Relaxed structures from a DFT study of gaseous SiCl2(OSiMe3); name: dichloro(trimethylsiloxo)silicon

They can include metastable forms and fragments. An ion may have rearranged or come apart. Learned potentials proposed many of the starting structures.

The neutral form of SiCl2(OSiMe3) (3 C, 2 Cl, 9 H, 1 O and 2 Si atoms, doublet), relaxed in ωB97X-D3(BJ):
17
pbc="F F F"
Si 1.958 0.909 1.851
Cl 3.592 -0.241 1.365
Cl 2.12 2.683 0.812
C -1.282 -1.7 0.415
Si -0.31 -0.155 0.063
C -1.426 1.306 -0.215
C 0.864 -0.391 -1.363
O 0.606 0.15 1.437
H -0.612 -2.551 0.614
H -1.92 -1.962 -0.445
H -1.933 -1.564 1.293
H -2.064 1.145 -1.1
H -2.085 1.471 0.652
H -0.84 2.223 -0.38
H 1.47 0.513 -1.533
H 0.309 -0.606 -2.291
H 1.552 -1.231 -1.175

The cation of SiCl2(OSiMe3) (3 C, 2 Cl, 9 H, 1 O and 2 Si atoms, charge +1, singlet), relaxed in ωB97X-D3(BJ):
17
pbc="F F F"
Si 2.067 0.699 1.731
Cl 2.053 -0.658 3.14
Cl 3.414 2.106 1.855
C -0.76 -1.515 0.669
Si -0.286 -0.022 -0.317
C -1.551 1.32 -0.31
C 0.426 -0.407 -1.975
O 1.071 0.681 0.565
H 0.06 -2.248 0.73
H -1.61 -2.018 0.181
H -1.08 -1.252 1.689
H -2.445 0.984 -0.862
H -1.871 1.579 0.711
H -1.177 2.23 -0.805
H 0.804 0.5 -2.472
H -0.357 -0.838 -2.619
H 1.244 -1.141 -1.912

The anion of SiCl2(OSiMe3) (3 C, 2 Cl, 9 H, 1 O and 2 Si atoms, charge -1, singlet), relaxed in ωB97X-D3(BJ):
17
pbc="F F F"
Si 1.942 0.953 2.113
Cl 3.475 -0.338 1.123
Cl 2.007 2.603 0.583
C -1.25 -1.677 0.405
Si -0.235 -0.116 0.143
C -1.416 1.297 -0.216
C 0.886 -0.375 -1.33
O 0.571 0.168 1.534
H -0.588 -2.532 0.619
H -1.85 -1.921 -0.489
H -1.937 -1.558 1.259
H -2.016 1.097 -1.12
H -2.105 1.452 0.631
H -0.845 2.227 -0.366
H 1.522 0.509 -1.482
H 0.287 -0.551 -2.241
H 1.55 -1.238 -1.167

The neutral form of SiCl(OSiMe3) (3 C, 1 Cl, 9 H, 1 O and 2 Si atoms, singlet), relaxed in ωB97X-D3(BJ):
16
pbc="F F F"
Si -0.903 2.864 -0.941
Cl -0.555 1.974 -2.833
C 1.659 -0.068 -0.557
Si -0.03 0.07 0.213
C -1.269 -1.022 -0.645
C 0.034 -0.295 2.037
O -0.545 1.664 0.077
H 2.052 -1.091 -0.441
H 1.625 0.167 -1.631
H 2.37 0.622 -0.074
H -1.321 -0.792 -1.72
H -0.988 -2.082 -0.535
H -2.274 -0.892 -0.214
H -0.958 -0.171 2.499
H 0.366 -1.33 2.216
H 0.736 0.381 2.55

The cation of SiCl(OSiMe3) (3 C, 1 Cl, 9 H, 1 O and 2 Si atoms, charge +1, doublet), relaxed in ωB97X-D3(BJ):
16
pbc="F F F"
Si -0.259 0.317 -3.01
Cl -1.529 1.307 -4.16
C 1.62 0.885 0.488
Si 0.053 -0.05 0.211
C -1.401 0.581 1.154
C 0.247 -1.887 0.228
O -0.369 0.32 -1.474
H 1.955 0.733 1.528
H 1.482 1.967 0.343
H 2.431 0.537 -0.17
H -2.33 0.066 0.864
H -1.241 0.401 2.23
H -1.538 1.664 1.013
H 1.062 -2.222 -0.432
H -0.683 -2.4 -0.063
H 0.498 -2.217 1.25

The anion of SiCl(OSiMe3) (3 C, 1 Cl, 9 H, 1 O and 2 Si atoms, charge -1, doublet), relaxed in ωB97X-D3(BJ):
16
pbc="F F F"
Si -0.757 -2.929 -1.045
Cl -0.48 -1.728 -2.96
C 1.485 0.523 -0.781
Si 0.046 -0.19 0.189
C 0.339 0.189 2.011
C -1.538 0.664 -0.336
O -0.042 -1.804 0.033
H 1.341 0.324 -1.854
H 2.431 0.051 -0.47
H 1.572 1.612 -0.626
H 1.266 -0.293 2.363
H -0.494 -0.193 2.625
H 0.428 1.275 2.187
H -2.395 0.269 0.234
H -1.477 1.753 -0.167
H -1.728 0.477 -1.404
